Relaxed crystal structures

Ge3WN6 (R-3m), relaxed in r2SCAN:
{"group": "R-3m", "cell": {"a": 3.023, "c": 44.638}, "sites": [["Ge", "3a", 0, 0, 0], ["Ge", "6c", 0, 0, 0.2687], ["W", "3b", 0, 0, 0.5], ["N", "6c", 0, 0, 0.0778], ["N", "6c", 0, 0, 0.1895], ["N", "6c", 0, 0, 0.3106]]}

Ge3WN6 (P1), relaxed in r2SCAN:
{"group": "P1", "cell": {"a": 5.729, "b": 5.731, "c": 5.166, "alpha": 91.19, "beta": 90.31, "gamma": 60.44}, "sites": [["W", "1a", 0.026, 0.328, 0.282], ["Ge", "1a", 0.6825, 0.9816, 0.2846], ["Ge", "1a", 1.0074, 0.6808, 0.7737], ["Ge", "1a", 0.3499, -0.0189, 0.7722], ["N", "1a", 0.1027, 0.3287, 0.6334], ["N", "1a", 0.6746, 0.9048, 0.6237], ["N", "1a", 0.912, 0.661, 0.1155], ["N", "1a", 0.3553, 0.0872, 0.1208], ["N", "1a", 0.8028, 0.2062, 0.2065], ["N", "1a", 0.2758, 0.7278, 0.6889]]}

Ge3WN6 (P21), relaxed in r2SCAN:
{"group": "P2_1", "cell": {"a": 6.292, "b": 5.137, "c": 8.95, "beta": 100.12}, "sites": [["W", "2a", 0.277, 0.856, 0.1081], ["Ge", "2a", 0.7789, 0.8523, 0.1164], ["Ge", "2a", 0.1064, -0.0525, 0.4325], ["Ge", "2a", 0.6101, -0.0538, 0.4337], ["N", "2a", 0.2327, 0.0088, 0.9282], ["N", "2a", 0.7341, 0.0182, 0.9357], ["N", "2a", 0.0486, 0.9339, 0.2234], ["N", "2a", 0.5632, 0.9317, 0.2245], ["N", "2a", 0.3726, 0.1067, 0.4907], ["N", "2a", 0.8741, 0.1061, 0.496]]}

WN2 (Fd-3m), no spin, relaxed in r2SCAN:
{"group": "Fd-3m", "origin": 2, "cell": {"a": 8.504}, "sites": [["W", "8a", 0.125, 0.125, 0.125], ["N", "16c", 0, 0, 0]]}

Ge3WN6 (P3m1), relaxed in r2SCAN:
{"group": "P3m1", "cell": {"a": 3, "c": 13.896}, "sites": [["N", "1c", "2/3", "1/3", 0], ["Ge", "1b", "1/3", "2/3", 0.0426], ["N", "1b", "1/3", "2/3", 0.176], ["W", "1a", 0, 0, 0.2626], ["N", "1b", "1/3", "2/3", 0.3507], ["N", "1b", "1/3", "2/3", 0.4523], ["Ge", "1a", 0, 0, 0.5263], ["N", "1c", "2/3", "1/3", 0.5995], ["Ge", "1c", "2/3", "1/3", 0.734], ["N", "1a", 0, 0, 0.7772]]}

Ge3WN6 (P3m1), relaxed in r2SCAN:
{"group": "P3m1", "cell": {"a": 3.01, "c": 45.156}, "sites": [["N", "1c", "2/3", "1/3", 0], ["Ge", "1b", "1/3", "2/3", 0.0129], ["N", "1b", "1/3", "2/3", 0.054], ["W", "1a", 0, 0, 0.0809], ["N", "1b", "1/3", "2/3", 0.1078], ["Ge", "1b", "1/3", "2/3", 0.1489], ["N", "1c", "2/3", "1/3", 0.1618], ["N", "1b", "1/3", "2/3", 0.2274], ["Ge", "1c", "2/3", "1/3", 0.2403], ["N", "1c", "2/3", "1/3", 0.2814], ["W", "1a", 0, 0, 0.3083], ["N", "1c", "2/3", "1/3", 0.3352], ["Ge", "1c", "2/3", "1/3", 0.3763], ["N", "1b", "1/3", "2/3", 0.3892], ["N", "1c", "2/3", "1/3", 0.4548], ["Ge", "1b", "1/3", "2/3", 0.4677], ["N", "1b", "1/3", "2/3", 0.5088], ["W", "1a", 0, 0, 0.5357], ["N", "1b", "1/3", "2/3", 0.5626], ["Ge", "1b", "1/3", "2/3", 0.6037], ["N", "1c", "2/3", "1/3", 0.6165], ["N", "1b", "1/3", "2/3", 0.6821], ["Ge", "1c", "2/3", "1/3", 0.6953], ["N", "1c", "2/3", "1/3", 0.7366], ["Ge", "1b", "1/3", "2/3", 0.7592], ["N", "1a", 0, 0, 0.7817], ["Ge", "1a", 0, 0, 0.8231], ["N", "1b", "1/3", "2/3", 0.8363], ["N", "1a", 0, 0, 0.905], ["N", "1a", 0, 0, 0.9292]]}

Ge2WN4 (P63/mmc), no spin, relaxed in r2SCAN:
{"group": "P6_3/mmc", "cell": {"a": 3.001, "c": 20.583}, "sites": [["W", "2b", 0, 0, 0.25], ["N", "4f", "1/3", "2/3", 0.1909], ["Ge", "4f", "1/3", "2/3", 0.1008], ["N", "4f", "2/3", "1/3", 0.0723]]}

Ge3WN6 (Pm), relaxed in r2SCAN:
{"group": "Pm", "cell": {"a": 5.207, "b": 3.01, "c": 47.401, "beta": 92.08}, "sites": [["N", "1a", 0.6667, 0, 0], ["N", "1b", 0.1672, 0.5, 0], ["Ge", "1a", 0.3375, 0, 0.0124], ["Ge", "1b", 0.8376, 0.5, 0.0123], ["N", "1a", 0.3504, 0, 0.0516], ["N", "1b", 0.8503, 0.5, 0.0515], ["W", "1a", 0.0254, 0, 0.0772], ["W", "1b", 0.5255, 0.5, 0.0772], ["N", "1a", 0.3673, 0, 0.1028], ["N", "1b", 0.8673, 0.5, 0.1028], ["Ge", "1a", 0.3804, 0, 0.142], ["Ge", "1b", 0.8804, 0.5, 0.142], ["N", "1a", 0.718, 0, 0.1543], ["N", "1b", 0.218, 0.5, 0.1543], ["N", "1a", 0.4049, 0, 0.2169], ["N", "1b", 0.9049, 0.5, 0.2169], ["Ge", "1a", 0.7424, 0, 0.2292], ["Ge", "1b", 0.2424, 0.5, 0.2292], ["N", "1a", 0.7555, 0, 0.2684], ["N", "1b", 0.2555, 0.5, 0.2684], ["W", "1a", 0.0974, 0, 0.294], ["W", "1b", 0.5974, 0.5, 0.294], ["N", "1a", 0.7725, 0, 0.3197], ["N", "1b", 0.2725, 0.5, 0.3197], ["Ge", "1a", 0.7853, 0, 0.3588], ["Ge", "1b", 0.2853, 0.5, 0.3588], ["N", "1a", 0.4559, 0, 0.3711], ["N", "1b", 0.9559, 0.5, 0.3711], ["N", "1a", 0.8104, 0, 0.4338], ["N", "1b", 0.3104, 0.5, 0.4338], ["Ge", "1a", 0.481, 0, 0.4461], ["Ge", "1b", 0.981, 0.5, 0.4461], ["N", "1a", 0.4938, 0, 0.4852], ["N", "1b", 0.9938, 0.5, 0.4852], ["W", "1a", 0.1689, 0, 0.5109], ["W", "1b", 0.6689, 0.5, 0.5109], ["N", "1a", 0.5108, 0, 0.5365], ["N", "1b", 1.0108, 0.5, 0.5365], ["Ge", "1a", 0.5239, 0, 0.5757], ["Ge", "1b", 1.0239, 0.5, 0.5757], ["N", "1a", 0.8614, 0, 0.588], ["N", "1b", 0.3614, 0.5, 0.588], ["N", "1a", 0.5484, 0, 0.6505], ["N", "1b", 1.0484, 0.5, 0.6505], ["Ge", "1a", 0.8861, 0, 0.6631], ["Ge", "1b", 0.386, 0.5, 0.6631], ["N", "1a", 0.8994, 0, 0.7025], ["N", "1b", 0.3993, 0.5, 0.7025], ["Ge", "1a", 0.5731, 0, 0.724], ["Ge", "1b", 1.0732, 0.5, 0.724], ["N", "1a", 0.247, 0, 0.7456], ["N", "1b", 0.7469, 0.5, 0.7455], ["Ge", "1a", 0.2604, 0, 0.785], ["Ge", "1b", 0.7601, 0.5, 0.7849], ["N", "1a", 0.5982, 0, 0.7976], ["N", "1b", 1.0976, 0.5, 0.7976], ["N", "1a", 0.9848, 0, 0.8748], ["N", "1a", 1.164, 0, 0.8635], ["N", "1b", 0.5004, 0.5, 0.9227], ["N", "1b", 0.6873, 0.5, 0.934]]}

Ge3WN6 (P-6m2), relaxed in r2SCAN:
{"group": "P-6m2", "cell": {"a": 3.015, "c": 31.821}, "sites": [["Ge", "2i", "2/3", "1/3", 0.0398], ["N", "2h", "1/3", "2/3", 0.0601], ["N", "2i", "2/3", "1/3", 0.153], ["Ge", "2h", "1/3", "2/3", 0.1712], ["N", "2h", "1/3", "2/3", 0.2295], ["W", "2g", 0, 0, 0.2676], ["N", "2h", "1/3", "2/3", 0.3058], ["Ge", "2h", "1/3", "2/3", 0.3641], ["N", "2i", "2/3", "1/3", 0.3824], ["N", "2g", 0, 0, 0.4828]]}

Ge3WN6 (Cm), relaxed in r2SCAN:
{"group": "Cm", "cell": {"a": 12.705, "b": 3.018, "c": 5.821, "beta": 103.54}, "sites": [["Ge", "2a", 0.0905, 0, 0.7946], ["Ge", "2a", 0.9145, 0, 0.226], ["W", "2a", 0.3426, 0, 0.6915], ["Ge", "2a", 0.6491, 0, 0.3051], ["N", "2a", 0.159, 0, 0.1057], ["N", "2a", 0.8369, 0, 0.9004], ["N", "2a", 0.4933, 0, 0.2625], ["N", "2a", 0.4987, 0, 0.7452], ["N", "2a", 0.8237, 0, 0.4336], ["N", "2a", 0.1711, 0, 0.5653]]}

Ge3WN6 (P-1), no spin, relaxed in r2SCAN:
{"group": "P-1", "cell": {"a": 6.432, "b": 6.101, "c": 5.864, "alpha": 89.83, "beta": 102.69, "gamma": 76.25}, "sites": [["Ge", "2i", 0.1612, 0.9606, 0.7754], ["Ge", "2i", 0.1705, 0.456, 0.7774], ["W", "2i", 0.6797, 0.8322, 0.7226], ["Ge", "2i", 0.6828, 0.3326, 0.6654], ["N", "2i", 0.3156, 0.9226, 0.0945], ["N", "2i", 0.3183, 0.4168, 0.0961], ["N", "2i", 1.0022, 0.7473, 0.261], ["N", "2i", 0.9974, 0.2531, 0.2562], ["N", "2i", 0.6436, 0.5896, 0.4284], ["N", "2i", 0.6546, 0.0872, 0.4327]]}

GeWN3 (P63/mmc), no spin, relaxed in r2SCAN:
{"group": "P6_3/mmc", "cell": {"a": 2.975, "c": 28.427}, "sites": [["N", "4f", "1/3", "2/3", 0.225], ["W", "4e", 0, 0, 0.1818], ["N", "4f", "1/3", "2/3", 0.1391], ["Ge", "4f", "1/3", "2/3", 0.0739], ["N", "4f", "2/3", "1/3", 0.0528]]}

Ge3WN6 (P21/m), relaxed in r2SCAN:
{"group": "P2_1/m", "cell": {"a": 8.098, "b": 3.062, "c": 9.77, "beta": 96.05}, "sites": [["Ge", "2e", 0.024, 0.25, 0.3055], ["Ge", "2e", 0.2823, 0.25, 0.5766], ["Ge", "2e", 0.398, 0.25, 0.2722], ["W", "2e", 0.8144, 0.25, 0.9915], ["N", "2e", 0.043, 0.25, 0.1159], ["N", "2e", 0.0802, 0.25, 0.6444], ["N", "2e", 0.237, 0.25, 0.3897], ["N", "2e", 0.2612, 0.25, 0.926], ["N", "2e", 0.6026, 0.25, 0.3694], ["N", "2e", 0.6409, 0.25, 0.8327]]}
